Relaxed point defects in Mg2CdZnS4 (I-42m)

Each is one defect in a periodic cell, named by the atoms that it adds and removes. Nearby atoms may have rearranged, and its site needn't be the most stable one. Unless it was free, the lattice is the bulk crystal's, which may come from another functional.

Mg in place of one S atom (Cd6Mg13S23Zn6, charge +3, atomic moments summing to 0.3 μB), relaxed in r2SCAN:
48
Lattice="2.8347 -8.504 -5.5909 2.8347 8.504 -5.5909 8.504 -2.8347 5.5909" pbc="T T T"
Mg 5.722 -2.872 -8.407
S 4.411 -1.283 -7.077
S 7.012 -4.336 -6.994
S 9.98 -1.399 -7.022
S 4.41 4.214 -6.978
Mg 5.871 2.662 -5.776
Zn 5.691 -5.697 -5.646
Cd 8.526 -2.91 -5.577
Zn 5.434 -0.419 -5.3
S 4.419 -4.271 -4.293
S 12.669 -1.434 -4.3
S 4.418 1.397 -4.257
S 7.023 -6.98 -4.221
S 10.042 -4.362 -4.193
S 10.11 1.228 -4.171
S 6.973 4.251 -4.25
S 4.324 6.983 -4.248
S 7.062 -1.388 -4.144
Mg 2.53 -5.314 -3.395
Mg 5.903 -8.701 -3.057
Mg 8.562 -5.704 -2.821
Mg 11.329 -2.834 -2.836
Mg 2.834 -0.022 -2.792
Mg 8.533 -0.012 -2.774
Mg 8.547 5.62 -2.784
Mg 5.711 -2.892 -2.749
Mg 5.724 2.823 -2.604
S 9.853 -7.216 -1.415
S 7.25 -4.198 -1.418
S 9.826 -1.57 -1.423
S 4.219 -1.487 -1.436
S 1.543 1.498 -1.45
S 7.238 1.463 -1.368
S 9.853 4.094 -1.434
Cd 11.367 -5.642 -0.152
Zn 8.512 -8.583 -0.099
Cd 5.949 -5.715 0.021
Zn 8.534 -2.872 0.032
Zn 2.883 -2.713 -0.042
Cd 5.732 -0.016 0.015
Cd 11.099 -0.01 -0.008
Zn 8.527 2.83 0.021
S 9.91 -4.215 1.383
S 7.179 -1.569 1.402
S 9.827 1.516 1.443
Mg 8.522 -5.659 2.764
Mg 8.499 -0.041 2.776
Cd 8.539 -2.866 5.455

Mg in place of one S atom (Cd6Mg13S23Zn6, charge +1, atomic moments summing to 0.5 μB), loosely relaxed in r2SCAN:
48
Lattice="2.8347 -8.504 -5.5909 2.8347 8.504 -5.5909 8.504 -2.8347 5.5909" pbc="T T T"
Mg 5.701 -2.829 -8.399
S 10.026 -1.417 -7.055
S 4.318 -1.365 -7.032
S 6.981 -4.295 -6.948
S 4.444 4.245 -6.923
Zn 5.634 -0.075 -5.68
Zn 11.336 -0.074 -5.655
Mg 5.934 2.587 -5.713
Zn 5.686 -5.699 -5.61
Cd 8.513 -2.814 -5.565
S 12.684 -1.424 -4.277
S 7.046 -6.996 -4.237
S 4.378 -4.331 -4.223
S 10.043 -4.334 -4.234
S 6.977 -1.293 -4.224
S 10.072 1.271 -4.234
S 6.979 4.213 -4.238
S 4.351 1.424 -4.138
S 4.376 7.086 -4.121
Mg 2.74 -5.607 -3.082
Mg 8.54 5.565 -2.852
Mg 8.544 -5.646 -2.843
Mg 5.716 -2.85 -2.787
Mg 11.342 -2.844 -2.816
Mg 2.85 -0.021 -2.777
Mg 8.526 0.008 -2.845
Mg 5.762 -8.417 -2.739
Mg 5.691 2.875 -2.595
S 9.817 -7.203 -1.44
S 7.231 -4.167 -1.429
S 4.197 -1.511 -1.403
S 9.826 -1.531 -1.435
S 1.525 1.498 -1.428
S 7.218 1.464 -1.38
S 9.89 4.086 -1.447
Cd 5.866 -6.269 -0.69
Cd 11.328 -5.713 -0.062
Cd 0.047 -0.06 -0.09
Zn 8.528 -2.889 0.001
Cd 5.718 -0.039 0.016
Cd 11.177 -0.024 0.011
Zn 8.529 2.829 -0.011
Zn 2.913 -2.715 0.107
S 9.896 -4.199 1.403
S 7.201 -1.564 1.401
S 9.832 1.524 1.428
Mg 8.536 -5.723 2.729
Mg 8.498 -0.024 2.784

Mg in place of one S atom (Cd6Mg13S23Zn6, charge -1, atomic moments summing to 0.4 μB), relaxed in r2SCAN:
48
Lattice="2.8347 -8.504 -5.5909 2.8347 8.504 -5.5909 8.504 -2.8347 5.5909" pbc="T T T"
Mg 5.588 -3.109 -8.571
Mg 8.386 0.425 -8.067
Mg 5.533 -0.095 -8.003
S 3.933 -1.736 -7.439
S 6.947 -4.363 -7.028
S 4.511 4.329 -6.961
S 9.942 -1.208 -6.944
Cd 8.288 2.593 -5.773
Cd 8.35 -2.74 -5.684
Zn 6.323 0.663 -5.671
Cd 2.976 2.71 -5.738
Zn 5.688 -5.656 -5.526
Cd 2.788 -2.888 -5.488
Zn 11.323 0.012 -5.484
Zn 5.719 5.708 -5.477
S 9.814 -4.406 -4.4
S 7.006 -7.006 -4.154
S 7.005 -1.231 -4.191
S 4.437 1.36 -4.198
S 4.398 -4.282 -4.141
S 10.117 1.381 -4.083
S 7.045 4.432 -4.1
S 12.727 -1.385 -4.03
S 4.281 7.073 -4.02
Mg 11.047 -2.927 -2.986
Mg 5.744 -2.758 -2.752
Mg 8.553 0.028 -2.816
Mg 2.932 0.065 -2.802
Mg 5.701 2.886 -2.81
Mg 8.481 -5.659 -2.749
Mg 8.485 5.762 -2.719
Mg 3.296 -5.76 -2.483
S 9.818 -7.219 -1.365
S 7.189 -4.146 -1.351
S 4.173 -1.46 -1.354
S 9.831 -1.543 -1.436
S 1.538 1.54 -1.4
S 7.16 1.487 -1.444
S 9.868 4.2 -1.375
Zn 8.488 2.811 -0.065
Zn 8.498 -2.836 0.017
Cd 5.695 0.025 0.038
Cd 0.043 0.05 -0.031
S 9.808 1.316 1.175
S 9.885 -4.106 1.447
S 7.181 -1.496 1.437
Mg 8.512 0.016 2.793
Mg 8.616 -5.654 2.867

Mg in place of one S atom (Cd6Mg13S23Zn6, charge -3, atomic moments summing to 0.4 μB), relaxed in r2SCAN:
48
Lattice="2.8347 -8.504 -5.5909 2.8347 8.504 -5.5909 8.504 -2.8347 5.5909" pbc="T T T"
Mg 5.601 -3.031 -8.655
S 4.054 -1.598 -7.475
Mg 5.794 0.115 -7.312
S 10.053 -1.278 -7.11
S 4.337 4.468 -7.023
S 6.955 -4.101 -6.941
Cd 4.028 1.933 -6.17
Cd 7.623 -1.673 -6.077
Cd 7.869 2.171 -6.144
Zn 5.703 -5.553 -5.622
Zn 5.625 5.657 -5.507
Zn 6.137 0.27 -4.686
S 9.814 -4.238 -4.453
S 7.059 -6.93 -4.297
S 12.656 -1.272 -4.286
S 4.354 -4.263 -4.182
S 9.975 1.299 -4.208
S 6.983 4.294 -4.225
S 4.29 7.114 -4.184
S 4.373 1.411 -3.641
S 7.18 -1.446 -3.494
Mg 11.139 -2.842 -3.057
Mg 8.539 -5.536 -2.87
Mg 5.737 -8.316 -2.799
Mg 2.859 -5.617 -2.761
Mg 11.283 2.816 -2.848
Mg 2.78 -0.038 -2.638
Mg 5.674 -3.007 -2.505
Mg 8.802 0.035 -2.497
Mg 5.75 3.068 -2.548
S 9.856 -7.139 -1.501
S 1.469 1.589 -1.379
S 7.262 1.564 -1.368
S 9.815 4.183 -1.444
S 10.063 -1.613 -1.256
S 4.154 -1.519 -1.286
S 7.164 -4.389 -1.218
Zn 8.463 -8.431 -0.084
Zn 8.523 -2.903 -0.067
Cd 5.756 0.027 -0.07
Cd 11.333 -5.649 -0.038
Zn 8.508 2.873 0.155
S 9.898 1.317 1.122
S 9.878 -4.171 1.439
S 7.2 -1.527 1.36
Mg 5.641 -2.856 2.713
Mg 8.557 0.06 2.665
Cd 8.443 -2.796 5.499

Cd in place of one S atom (Cd7Mg12S23Zn6, charge +4), relaxed in r2SCAN:
48
Lattice="2.8347 -8.504 -5.5909 2.8347 8.504 -5.5909 8.504 -2.8347 5.5909" pbc="T T T"
Cd 5.826 0.1 -8.472
Mg 5.677 -3.049 -8.335
S 4.377 -1.304 -6.973
S 7.041 -4.391 -6.947
S 9.998 -1.385 -6.904
S 4.323 4.333 -6.919
Zn 5.676 -5.665 -5.573
Cd 8.481 -2.922 -5.54
Zn 5.353 -0.34 -5.116
S 6.995 -6.968 -4.169
S 4.4 -4.227 -4.219
S 12.706 -1.375 -4.165
S 4.331 1.382 -4.168
S 4.283 6.962 -4.195
S 10.009 -4.35 -4.143
S 7.063 -1.35 -4.137
S 10.082 1.317 -4.115
S 6.979 4.405 -4.121
Mg 6.269 -9.018 -3.318
Mg 2.481 -5.143 -3.224
Mg 8.505 -5.664 -2.774
Mg 2.83 0.054 -2.758
Mg 5.698 2.822 -2.75
Mg 5.705 -2.801 -2.702
Mg 11.161 -2.803 -2.745
Mg 8.505 0.034 -2.739
Mg 8.554 5.662 -2.689
S 9.865 -7.154 -1.397
S 7.209 -4.15 -1.38
S 4.199 -1.418 -1.369
S 1.526 1.588 -1.415
S 7.226 1.559 -1.4
S 9.798 4.096 -1.38
S 9.791 -1.468 -1.348
Zn 8.331 -8.301 -0.189
Zn 3.047 -2.969 -0.19
Zn 8.481 -2.78 0.045
Cd 11.27 -0.009 0.032
Cd 5.769 0.104 -0.021
Cd 11.23 -5.649 0.061
Zn 8.48 2.827 0.082
Cd 6.017 -5.322 0.406
S 9.827 -4.115 1.448
S 7.108 -1.504 1.436
S 9.812 1.497 1.421
Mg 8.482 -0.005 2.762
Mg 8.542 -5.621 2.875
Cd 8.52 -2.834 5.233

Cd in place of one S atom (Cd7Mg12S23Zn6, charge -2), loosely relaxed in r2SCAN:
48
Lattice="2.8347 -8.504 -5.5909 2.8347 8.504 -5.5909 8.504 -2.8347 5.5909" pbc="T T T"
Cd 5.75 0.16 -10.77
Mg 5.675 -2.834 -8.403
Cd 6.275 0.983 -7.467
S 9.906 -1.415 -7.198
S 7.05 -4.281 -7.009
S 4.338 -1.376 -7.008
S 4.389 4.305 -7.023
Cd 8.412 2.091 -6.092
Zn 11.015 0.09 -5.804
Zn 5.661 -5.613 -5.681
Cd 8.495 -2.757 -5.568
Cd 2.982 2.752 -5.571
Zn 5.773 5.51 -5.519
Zn 5.795 0.275 -5.162
S 7.14 -6.911 -4.417
S 12.297 -1.25 -4.44
S 4.333 -4.247 -4.299
S 7.152 4.12 -4.3
S 10.033 -4.294 -4.198
S 4.456 6.91 -4.18
S 10.007 1.349 -4.099
S 7.029 -1.398 -3.988
S 4.192 1.353 -3.824
Mg 2.545 -5.516 -3.291
Mg 5.804 -8.294 -2.963
Mg 8.457 -5.581 -2.841
Mg 11.413 -2.803 -2.778
Mg 5.756 2.875 -2.764
Mg 8.52 5.53 -2.845
Mg 5.658 -2.928 -2.704
Mg 8.606 -0.04 -2.726
Mg 11.294 2.846 -2.704
Mg 2.694 -0.07 -2.622
S 9.723 -7.157 -1.487
S 4.157 -1.554 -1.36
S 7.272 1.513 -1.389
S 7.156 -4.225 -1.332
S 9.901 -1.558 -1.311
S 1.384 1.531 -1.33
S 9.931 4.263 -1.279
Cd 11.264 -5.636 -0.139
Cd 5.759 -0.047 -0.095
Zn 8.489 -2.902 0.01
Zn 8.575 2.878 0.02
S 9.819 -4.219 1.449
S 7.174 -1.532 1.407
S 9.874 1.458 1.381
Mg 8.462 0.018 2.784

Cd in place of one S atom (Cd7Mg12S23Zn6, charge -4), loosely relaxed in r2SCAN:
48
Lattice="2.8347 -8.504 -5.5909 2.8347 8.504 -5.5909 8.504 -2.8347 5.5909" pbc="T T T"
Mg 5.596 -2.943 -8.464
Mg 8.435 -0.095 -8.468
Cd 6.471 1.235 -7.348
S 4.222 -1.485 -7.068
S 9.924 -1.384 -7.105
S 4.15 4.639 -7.124
S 7.013 -4.378 -7.012
Cd 4.064 2.073 -6.266
Zn 10.988 0.145 -5.718
Zn 5.617 -5.649 -5.628
Cd 8.506 -2.861 -5.619
Zn 5.643 5.507 -5.606
Zn 5.941 -0.295 -5.503
Cd 3.348 -7.808 -4.509
S 4.283 -4.166 -4.353
S 12.287 -1.116 -4.368
S 7.006 -7.003 -4.258
S 9.789 1.485 -4.25
S 10.025 -4.355 -4.216
S 6.995 4.252 -4.177
S 4.356 6.769 -4.229
S 7.134 -1.555 -3.935
S 4.417 1.046 -3.889
Mg 2.499 -5.296 -3.067
Mg 8.459 -5.612 -2.857
Mg 11.377 -2.795 -2.845
Mg 5.698 2.742 -2.788
Mg 11.055 3.006 -2.808
Mg 8.478 5.58 -2.783
Mg 5.627 -2.989 -2.681
Mg 8.632 -0.019 -2.731
Mg 2.734 -0.07 -2.625
S 9.679 -7.197 -1.497
S 7.239 1.47 -1.36
S 7.293 -4.136 -1.344
S 4.176 -1.579 -1.326
S 10.015 -1.452 -1.321
S 1.376 1.478 -1.298
S 9.794 4.308 -1.268
Cd 5.364 -5.756 -0.484
Cd 11.118 -5.609 -0.139
Zn 8.596 -2.731 -0.027
Cd 5.702 -0.016 -0.03
Zn 8.644 2.798 0.041
S 9.767 -4.131 1.435
S 7.144 -1.533 1.42
S 9.846 1.348 1.364
Mg 8.484 0.001 2.795

Cd in place of one S atom (Cd7Mg12S23Zn6, charge +3, atomic moments summing to 0.5 μB), relaxed in r2SCAN:
48
Lattice="2.8347 -8.504 -5.5909 2.8347 8.504 -5.5909 8.504 -2.8347 5.5909" pbc="T T T"
Mg 5.656 -2.983 -8.391
Cd 6.056 0.359 -8.11
S 7.009 -4.375 -6.999
S 4.35 -1.317 -7.027
S 10.018 -1.381 -6.905
S 4.325 4.355 -6.92
Zn 5.668 -5.669 -5.605
Cd 8.472 -2.924 -5.576
Zn 5.361 -0.315 -5.201
S 7.037 -6.953 -4.221
S 10.007 -4.362 -4.184
S 4.4 -4.242 -4.234
S 7.039 -1.354 -4.165
S 12.705 -1.37 -4.162
S 10.06 1.314 -4.151
S 4.306 1.36 -4.177
S 6.974 4.374 -4.15
S 4.273 7.023 -4.163
Mg 6.119 -8.805 -3.126
Mg 2.632 -5.276 -3.067
Mg 8.521 -5.672 -2.783
Mg 11.206 -2.822 -2.799
Mg 2.808 0.027 -2.759
Mg 8.502 0.025 -2.769
Mg 5.685 2.813 -2.772
Mg 5.682 -2.807 -2.721
Mg 8.527 5.666 -2.734
S 9.848 -7.182 -1.403
S 7.208 -4.149 -1.407
S 4.167 -1.455 -1.375
S 9.803 -1.49 -1.392
S 1.5 1.547 -1.401
S 7.203 1.53 -1.415
S 9.815 4.125 -1.407
Zn 8.466 -8.434 -0.062
Zn 2.919 -2.86 -0.06
Cd 11.245 -5.676 0.031
Zn 8.497 -2.791 0.025
Cd 5.745 0.042 -0.034
Cd 11.276 -0.013 -0.005
Zn 8.496 2.826 0.021
Cd 5.978 -5.361 0.332
S 9.829 -4.139 1.417
S 7.131 -1.516 1.417
S 9.804 1.485 1.393
Mg 8.533 -5.642 2.844
Mg 8.487 -0.016 2.768
Cd 8.491 -2.833 5.385

Cd in place of one S atom (Cd7Mg12S23Zn6, charge -1, atomic moments summing to 0.4 μB), loosely relaxed in r2SCAN:
48
Lattice="2.8347 -8.504 -5.5909 2.8347 8.504 -5.5909 8.504 -2.8347 5.5909" pbc="T T T"
Mg 5.66 -2.756 -8.409
Cd 6.426 1.018 -7.31
S 9.867 -1.283 -7.175
S 4.387 4.233 -7.063
S 7.009 -4.213 -6.993
S 4.494 -1.168 -6.989
Zn 5.671 -5.604 -5.685
Cd 8.51 -2.733 -5.572
Cd 2.923 2.761 -5.577
Zn 5.696 5.544 -5.623
Cd 8.15 2.24 -5.521
Zn 6.039 0.4 -4.889
S 12.457 -1.366 -4.467
S 7.119 -6.914 -4.394
S 4.34 -4.255 -4.318
S 4.341 6.941 -4.333
S 10.013 -4.297 -4.182
S 7.019 4.283 -4.202
S 10.079 1.227 -4.104
S 7.051 -1.465 -3.914
S 4.215 1.394 -3.865
Mg 2.634 -5.583 -3.288
Mg 5.703 -8.392 -3.146
Mg 8.456 -5.616 -2.796
Mg 11.407 -2.806 -2.791
Mg 11.34 2.788 -2.78
Mg 5.648 -3.008 -2.661
Mg 2.735 -0.074 -2.694
Mg 8.627 -0.085 -2.681
Mg 5.691 2.922 -2.701
S 9.824 -7.136 -1.467
S 9.807 4.148 -1.451
S 4.158 -1.557 -1.389
S 1.441 1.529 -1.392
S 7.244 1.505 -1.424
S 9.878 -1.624 -1.285
S 7.045 -4.388 -1.246
Zn 8.346 -8.454 -0.199
Cd 11.398 -5.537 -0.173
Cd 5.741 -0.043 -0.101
Zn 8.421 -2.983 0.009
Zn 8.511 2.852 0.022
Cd 11.298 5.65 -0.025
S 9.84 -4.235 1.417
S 7.174 -1.518 1.392
S 9.879 1.507 1.371
Mg 5.631 -2.842 2.75
Mg 8.497 0.027 2.749

Cd in place of one S atom (Cd7Mg12S23Zn6, charge -3, atomic moments summing to 0.4 μB), loosely relaxed in r2SCAN:
48
Lattice="2.8347 -8.504 -5.5909 2.8347 8.504 -5.5909 8.504 -2.8347 5.5909" pbc="T T T"
Mg 5.634 -2.953 -8.478
Cd 6.464 1.246 -7.345
S 9.91 -1.365 -7.128
S 4.204 4.58 -7.097
S 7.034 -4.359 -7.011
S 4.303 -1.462 -7.029
Cd 3.976 2.09 -6.272
Cd 8.313 2.555 -5.958
Zn 11.039 0.121 -5.754
Zn 5.643 -5.646 -5.655
Cd 8.512 -2.837 -5.611
Zn 5.701 5.498 -5.594
Zn 5.623 -0.129 -5.367
Cd 3.336 -7.854 -4.525
S 12.281 -1.193 -4.388
S 7.046 -6.979 -4.294
S 4.301 -4.216 -4.307
S 10.012 -4.355 -4.217
S 9.903 1.425 -4.196
S 7.05 4.2 -4.221
S 4.404 6.777 -4.224
S 7.073 -1.429 -4.055
S 4.29 1.146 -3.84
Mg 2.42 -5.323 -3.165
Mg 5.67 -8.533 -2.952
Mg 8.451 -5.598 -2.846
Mg 11.37 -2.842 -2.839
Mg 5.719 2.77 -2.777
Mg 11.097 2.994 -2.755
Mg 8.483 5.571 -2.788
Mg 5.642 -2.898 -2.738
Mg 8.627 -0.032 -2.732
Mg 2.664 -0.082 -2.588
S 9.712 -7.161 -1.484
S 7.2 -4.145 -1.366
S 7.251 1.473 -1.378
S 4.169 -1.563 -1.34
S 9.979 -1.513 -1.339
S 1.352 1.495 -1.272
S 9.816 4.317 -1.26
Cd 11.187 -5.624 -0.102
Cd 5.724 -0.021 -0.05
Zn 8.539 -2.775 -0.022
Zn 8.648 2.808 0.032
S 9.764 -4.159 1.425
S 7.141 -1.533 1.419
S 9.847 1.37 1.365
Mg 8.484 0.01 2.785

Zn in place of one S atom (Cd6Mg12S23Zn7, charge +2), relaxed in r2SCAN:
48
Lattice="2.8347 -8.504 -5.5909 2.8347 8.504 -5.5909 8.504 -2.8347 5.5909" pbc="T T T"
Mg 5.664 -2.95 -8.42
Zn 6.016 0.347 -7.899
S 4.345 -1.326 -7.059
S 7 -4.368 -7.01
S 4.377 4.33 -6.955
S 9.983 -1.323 -6.941
Zn 5.67 -5.679 -5.611
Cd 8.481 -2.893 -5.61
Zn 5.471 -0.197 -5.343
S 7.02 -6.967 -4.209
S 10 -4.356 -4.212
S 4.387 -4.288 -4.22
S 12.704 -1.364 -4.152
S 7.029 -1.342 -4.191
S 10.051 1.318 -4.168
S 4.314 1.354 -4.195
S 6.972 4.368 -4.166
S 4.287 7.027 -4.152
Mg 5.833 -8.561 -2.908
Mg 2.816 -5.514 -2.901
Mg 8.527 -5.679 -2.803
Mg 5.666 -2.804 -2.762
Mg 11.235 -2.826 -2.829
Mg 2.814 0.011 -2.782
Mg 8.495 0.027 -2.783
Mg 5.681 2.813 -2.783
Mg 8.495 5.701 -2.749
S 9.836 -7.198 -1.414
S 7.206 -4.143 -1.434
S 4.161 -1.472 -1.393
S 9.82 -1.486 -1.416
S 1.499 1.519 -1.406
S 7.177 1.509 -1.407
S 9.827 4.15 -1.422
Zn 8.512 -8.497 -0.016
Cd 11.27 -5.712 0.018
Zn 2.858 -2.805 -0.016
Zn 8.517 -2.796 0.001
Cd 5.7 0.011 -0.009
Cd 11.307 0.004 -0.032
Zn 8.502 2.828 -0.008
Cd 5.969 -5.363 0.306
S 9.837 -4.156 1.391
S 7.151 -1.526 1.401
S 9.811 1.48 1.376
Mg 8.555 -5.663 2.836
Mg 8.497 -0.024 2.769
Cd 8.497 -2.834 5.489

Zn in place of one S atom (Cd6Mg12S23Zn7, charge +4), loosely relaxed in r2SCAN:
48
Lattice="2.8347 -8.504 -5.5909 2.8347 8.504 -5.5909 8.504 -2.8347 5.5909" pbc="T T T"
Zn 5.474 -0.218 -8.735
Mg 5.704 -3.076 -8.3
S 4.405 -1.273 -7.016
S 7.072 -4.404 -6.921
S 9.992 -1.383 -6.889
S 4.344 4.331 -6.941
Zn 5.693 -5.663 -5.551
Cd 8.491 -2.92 -5.509
Zn 5.399 -0.302 -5.177
S 4.408 -4.223 -4.215
S 4.354 1.388 -4.191
S 7.004 -6.961 -4.145
S 10.033 -4.351 -4.134
S 12.762 -1.445 -4.117
S 7.063 -1.334 -4.139
S 10.084 1.321 -4.12
S 6.967 4.405 -4.128
S 4.209 7.039 -4.137
Mg 6.102 -8.873 -3.152
Mg 2.6 -5.269 -3.132
Mg 8.521 -5.658 -2.762
Mg 2.854 0.062 -2.782
Mg 5.706 -2.785 -2.701
Mg 11.12 -2.78 -2.713
Mg 8.494 0.059 -2.736
Mg 5.71 2.812 -2.747
Mg 8.528 5.687 -2.711
S 9.872 -7.172 -1.396
S 7.209 -4.144 -1.379
S 4.194 -1.409 -1.368
S 1.563 1.609 -1.433
S 7.215 1.555 -1.369
S 9.809 4.111 -1.419
S 9.776 -1.43 -1.33
Zn 8.334 -8.304 -0.183
Zn 3.052 -2.967 -0.2
Zn 8.485 -2.778 0.045
Cd 11.29 0.013 0.031
Cd 5.753 0.083 0.017
Cd 11.239 -5.672 0.057
Zn 8.51 2.841 0.064
Cd 6.018 -5.31 0.407
S 9.853 -4.11 1.424
S 7.129 -1.509 1.444
S 9.836 1.519 1.423
Mg 8.502 0.004 2.747
Mg 8.571 -5.623 2.848
Cd 8.538 -2.806 5.167

Zn in place of one S atom (Cd6Mg12S23Zn7, charge -2), loosely relaxed in r2SCAN:
48
Lattice="2.8347 -8.504 -5.5909 2.8347 8.504 -5.5909 8.504 -2.8347 5.5909" pbc="T T T"
Mg 5.681 -2.798 -8.43
S 9.864 -1.324 -7.205
Zn 6.093 0.995 -7.2
S 7.042 -4.24 -7
S 4.402 -1.339 -7.018
S 4.399 4.332 -7.039
Cd 8.247 2.039 -5.994
Zn 5.676 -5.602 -5.675
Cd 14.135 -2.851 -5.566
Cd 8.512 -2.723 -5.57
Cd 3.043 2.735 -5.602
Zn 5.7 5.592 -5.512
Zn 5.962 0.335 -4.986
S 12.467 -1.316 -4.476
S 7.083 -6.912 -4.353
S 4.335 -4.278 -4.279
S 7.07 4.182 -4.3
S 10.049 -4.278 -4.203
S 4.377 7.05 -4.21
S 10.039 1.254 -4.136
S 7.053 -1.458 -3.91
S 4.209 1.379 -3.8
Mg 2.685 -5.654 -3.161
Mg 5.592 -8.14 -2.852
Mg 8.442 5.615 -2.899
Mg 8.471 -5.576 -2.829
Mg 11.478 -2.793 -2.796
Mg 11.321 2.787 -2.805
Mg 5.651 -2.985 -2.651
Mg 2.722 -0.077 -2.656
Mg 8.629 -0.06 -2.695
Mg 5.742 2.909 -2.734
S 9.782 -7.151 -1.505
S 9.827 4.171 -1.45
S 4.155 -1.547 -1.354
S 1.422 1.538 -1.378
S 7.246 1.498 -1.391
S 7.144 -4.285 -1.283
S 9.943 -1.579 -1.316
Zn 8.304 -8.469 -0.209
Cd 11.332 -5.628 -0.147
Cd 5.711 -0.024 -0.057
Zn 8.493 -2.914 -0.017
Zn 8.544 2.856 0.017
S 9.911 1.473 1.336
S 9.843 -4.219 1.42
S 7.183 -1.52 1.388
Mg 8.501 0.033 2.74

Zn in place of one S atom (Cd6Mg12S23Zn7, charge -4), relaxed in r2SCAN:
48
Lattice="2.8347 -8.504 -5.5909 2.8347 8.504 -5.5909 8.504 -2.8347 5.5909" pbc="T T T"
Mg 5.648 -2.756 -8.374
Mg 5.627 2.709 -8.277
Zn 6.888 0.731 -7.363
S 10.26 -1.541 -7.138
S 4.104 -1.407 -6.981
S 4.31 4.284 -7.03
S 7.013 -4.16 -6.909
Cd 7.687 -1.539 -6.316
Zn 11.217 -0.06 -5.659
Zn 5.718 -5.587 -5.617
Zn 5.385 0.364 -5.623
Zn 5.817 5.38 -5.624
Cd 2.818 2.889 -5.53
Cd 3.55 -7.934 -4.399
S 7.161 -7.01 -4.354
S 9.933 -4.241 -4.304
S 9.965 1.339 -4.255
S 7.181 4.097 -4.265
S 4.53 6.65 -4.287
S 12.486 -1.242 -4.184
S 4.311 -4.357 -4.144
S 6.772 -1.154 -3.942
S 4.139 1.444 -3.912
Mg 6.019 -8.739 -3.019
Mg 8.585 -5.614 -2.905
Mg 11.259 -2.856 -2.873
Mg 5.718 -2.912 -2.76
Mg 8.505 0.047 -2.818
Mg 11.268 2.777 -2.789
Mg 8.683 5.396 -2.825
Mg 5.675 2.974 -2.707
Mg 2.734 -0.048 -2.594
S 9.761 -7.2 -1.443
S 7.287 -4.182 -1.411
S 4.188 -1.592 -1.366
S 9.859 -1.447 -1.388
S 7.23 1.571 -1.388
S 10.011 4.128 -1.291
S 1.431 1.483 -1.213
Cd 5.533 -6.094 -0.595
Cd 5.811 -0.064 -0.116
Cd 11.261 -5.772 0.017
Zn 8.586 -2.857 -0.031
Zn 8.525 2.976 0.046
S 7.242 -1.56 1.388
S 9.837 -4.195 1.469
S 9.777 1.499 1.478
Mg 8.495 -0.058 2.884

Zn in place of one S atom (Cd6Mg12S23Zn7, charge +3, atomic moments summing to 0.4 μB), relaxed in r2SCAN:
48
Lattice="2.8347 -8.504 -5.5909 2.8347 8.504 -5.5909 8.504 -2.8347 5.5909" pbc="T T T"
Mg 5.67 -2.994 -8.381
Zn 5.817 0.136 -8.391
S 4.402 -1.269 -7.06
S 7.016 -4.376 -6.979
S 9.986 -1.346 -6.91
S 4.365 4.325 -6.948
Zn 5.676 -5.666 -5.582
Cd 8.478 -2.91 -5.565
Zn 5.401 -0.273 -5.243
S 7.011 -6.96 -4.177
S 10.01 -4.361 -4.183
S 4.4 -4.257 -4.207
S 7.04 -1.339 -4.167
S 4.328 1.373 -4.189
S 12.746 -1.42 -4.144
S 10.072 1.308 -4.143
S 6.962 4.386 -4.144
S 4.233 7.059 -4.147
Mg 5.907 -8.646 -2.957
Mg 2.765 -5.449 -2.958
Mg 8.526 -5.672 -2.778
Mg 11.19 -2.819 -2.791
Mg 2.83 0.041 -2.774
Mg 8.492 0.038 -2.758
Mg 5.689 2.813 -2.758
Mg 5.688 -2.795 -2.722
Mg 8.498 5.706 -2.742
S 9.804 4.116 -1.451
S 9.862 -7.187 -1.4
S 7.214 -4.142 -1.401
S 9.81 -1.47 -1.391
S 4.171 -1.443 -1.377
S 7.181 1.517 -1.388
S 1.521 1.56 -1.413
Zn 8.461 -8.428 -0.072
Zn 2.938 -2.87 -0.088
Zn 8.514 -2.783 0.02
Cd 5.714 0.034 0.02
Cd 11.296 0.003 -0.008
Zn 8.496 2.83 0.01
Cd 11.263 -5.702 0.051
Cd 6.005 -5.328 0.374
S 9.856 -4.131 1.403
S 7.15 -1.52 1.423
S 9.818 1.5 1.384
Mg 8.575 -5.655 2.829
Mg 8.504 -0.007 2.757
Cd 8.493 -2.84 5.309

Zn in place of one S atom (Cd6Mg12S23Zn7, charge +1, atomic moments summing to 0.5 μB), relaxed in r2SCAN:
48
Lattice="2.8347 -8.504 -5.5909 2.8347 8.504 -5.5909 8.504 -2.8347 5.5909" pbc="T T T"
Mg 5.691 -2.931 -8.41
Zn 5.927 0.263 -7.978
S 7.023 -4.369 -7.008
S 4.299 -1.37 -7.032
S 10.037 -1.349 -6.965
S 4.352 4.392 -6.966
Cd 8.356 2.664 -5.889
Zn 5.685 -5.663 -5.583
Cd 8.507 -2.867 -5.621
Zn 11.332 0.011 -5.561
Zn 5.493 -0.163 -5.394
S 7.034 -6.956 -4.185
S 4.391 -4.291 -4.182
S 10.022 -4.34 -4.208
S 7.025 -1.324 -4.206
S 4.321 1.357 -4.2
S 9.993 1.363 -4.241
S 7.036 4.303 -4.249
S 12.755 -1.312 -4.073
S 4.344 7.099 -4.066
Mg 8.523 -5.629 -2.775
Mg 11.241 -2.801 -2.812
Mg 2.828 0.015 -2.767
Mg 8.523 0.055 -2.816
Mg 5.72 2.844 -2.822
Mg 5.801 -8.37 -2.683
Mg 2.972 -5.547 -2.685
Mg 5.709 -2.81 -2.738
S 9.827 -7.199 -1.407
S 7.203 -4.146 -1.392
S 4.166 -1.474 -1.38
S 9.808 -1.474 -1.406
S 1.513 1.534 -1.391
S 7.181 1.513 -1.407
S 9.848 4.178 -1.395
Cd 11.323 0.02 -0.052
Zn 2.875 -2.816 0.044
Zn 8.497 -2.831 0.009
Cd 5.695 0.014 0.009
Zn 8.515 2.836 -0.014
Cd 11.243 -5.753 0.065
S 9.853 -4.144 1.409
S 7.179 -1.503 1.406
S 9.832 1.495 1.386
Mg 8.489 -5.656 2.766
Mg 5.673 -2.858 2.758
Mg 8.505 -0.005 2.785
Cd 8.512 -2.815 5.533
